Relaxed crystal structures

Rb4FeSbCl12 (P4/mmm), relaxed in r2SCAN+U+rVV10:
{"group": "P4/mmm", "cell": {"a": 7.034, "c": 9.921}, "sites": [["Rb", "4i", 0, 0.5, 0.2232], ["Fe", "1a", 0, 0, 0], ["Sb", "1d", 0.5, 0.5, 0.5], ["Cl", "2g", 0, 0, 0.2434], ["Cl", "2h", 0.5, 0.5, 0.2591], ["Cl", "4j", 0.2409, 0.2409, 0], ["Cl", "4k", 0.2596, 0.2596, 0.5]]}

RbFeCl3 (C2/c), relaxed in r2SCAN+U+rVV10:
{"group": "C2/c", "cell": {"a": 6.972, "b": 12.162, "c": 5.949, "beta": 90.1}, "sites": [["Rb", "4e", 0, 0.3325, 0.25], ["Fe", "4a", 0, 0, 0], ["Cl", "4e", 0, 0.8357, 0.25], ["Cl", "8f", 0.2458, 0.0816, 0.2602]]}

FeW2ReCl12 (P-31m), relaxed in r2SCAN+U+rVV10:
{"group": "P-31m", "cell": {"a": 6.181, "c": 11.868}, "sites": [["Fe", "1a", 0, 0, 0], ["Re", "1b", 0, 0, 0.5], ["W", "2e", 0, 0, 0.2515], ["Cl", "6k", 0.3127, 0, 0.1307], ["Cl", "6k", 0.6857, 0, 0.3841]]}

RbFeCl4 (Cmcm), relaxed in r2SCAN+U+rVV10:
{"group": "Cmcm", "cell": {"a": 5.031, "b": 13.482, "c": 9.534}, "sites": [["Rb", "4c", 0, 0.697, 0.25], ["Fe", "4a", 0, 0, 0], ["Cl", "4b", 0, 0.5, 0], ["Cl", "4c", 0, 0.9571, 0.25], ["Cl", "8f", 0, 0.1652, 0.0457]]}

RbFeCl4 (Amm2), relaxed in r2SCAN+U+rVV10:
{"group": "Amm2", "cell": {"a": 4.855, "b": 4.893, "c": 14.31}, "sites": [["Rb", "2b", 0.5, 0, 0.675], ["Fe", "2a", 0, 0, -0.0062], ["Cl", "2b", 0.5, 0, 0.0004], ["Cl", "2a", 0, 0, 0.5011], ["Cl", "2a", 0, 0, 0.1568], ["Cl", "2a", 0, 0, 0.8371]]}

Rb4Mg2FeCl11 (Amm2), relaxed in r2SCAN+U+rVV10:
{"group": "Amm2", "cell": {"a": 4.937, "b": 4.923, "c": 40.597}, "sites": [["Rb", "2b", 0.5, 0, 0.56], ["Rb", "2a", 0, 0, 0.1459], ["Rb", "2a", 0, 0, 0.2641], ["Rb", "2a", 0, 0, 0.3834], ["Mg", "2b", 0.5, 0, 0.7009], ["Mg", "2b", 0.5, 0, 0.8264], ["Fe", "2a", 0, 0, 1.0022], ["Cl", "2b", 0.5, 0, 0.0059], ["Cl", "2a", 0, 0, 0.5057], ["Cl", "2a", 0, 0, 0.062], ["Cl", "2a", 0, 0, 0.9486], ["Cl", "2b", 0.5, 0, 0.6378], ["Cl", "2b", 0.5, 0, 0.2004], ["Cl", "2a", 0, 0, 0.7004], ["Cl", "2b", 0.5, 0, 0.7616], ["Cl", "2b", 0.5, 0, 0.3225], ["Cl", "2a", 0, 0, 0.8225], ["Cl", "2b", 0.5, 0, 0.8856]]}

Tl4Mg2FeCl11 (Amm2), relaxed in r2SCAN+U+rVV10:
{"group": "Amm2", "cell": {"a": 4.907, "b": 4.885, "c": 40.043}, "sites": [["Tl", "2b", 0.5, 0, 0.56], ["Tl", "2a", 0, 0, 0.146], ["Tl", "2a", 0, 0, 0.265], ["Tl", "2a", 0, 0, 0.3839], ["Mg", "2b", 0.5, 0, 0.6994], ["Mg", "2b", 0.5, 0, 0.8261], ["Fe", "2a", 0, 0, 1.0021], ["Cl", "2b", 0.5, 0, 0.006], ["Cl", "2a", 0, 0, 0.5057], ["Cl", "2a", 0, 0, 0.0622], ["Cl", "2a", 0, 0, 0.9475], ["Cl", "2b", 0.5, 0, 0.6367], ["Cl", "2b", 0.5, 0, 0.1991], ["Cl", "2a", 0, 0, 0.6992], ["Cl", "2b", 0.5, 0, 0.7611], ["Cl", "2b", 0.5, 0, 0.3219], ["Cl", "2a", 0, 0, 0.8219], ["Cl", "2b", 0.5, 0, 0.8856]]}

LiFeW3Cl12 (P2), relaxed in r2SCAN+U+rVV10:
{"group": "P2", "cell": {"a": 6.225, "b": 10.721, "c": 5.843, "beta": 90.1}, "sites": [["Li", "1c", 0.5, 0.5, 0], ["Fe", "1a", 0, 0.3352, 0], ["W", "1a", 0, 0.683, 0], ["W", "1c", 0.5, 0.8511, 0], ["W", "1c", 0.5, 0.1765, 0], ["Cl", "2e", 0.1602, 0.5165, 0.7675], ["Cl", "2e", 0.1723, 0.8449, 0.7603], ["Cl", "2e", 0.1763, 0.1848, 0.7597], ["Cl", "2e", 0.6604, 0.0113, 0.7568], ["Cl", "2e", 0.666, 0.3407, 0.7616], ["Cl", "2e", 0.6688, 0.6839, 0.7609]]}
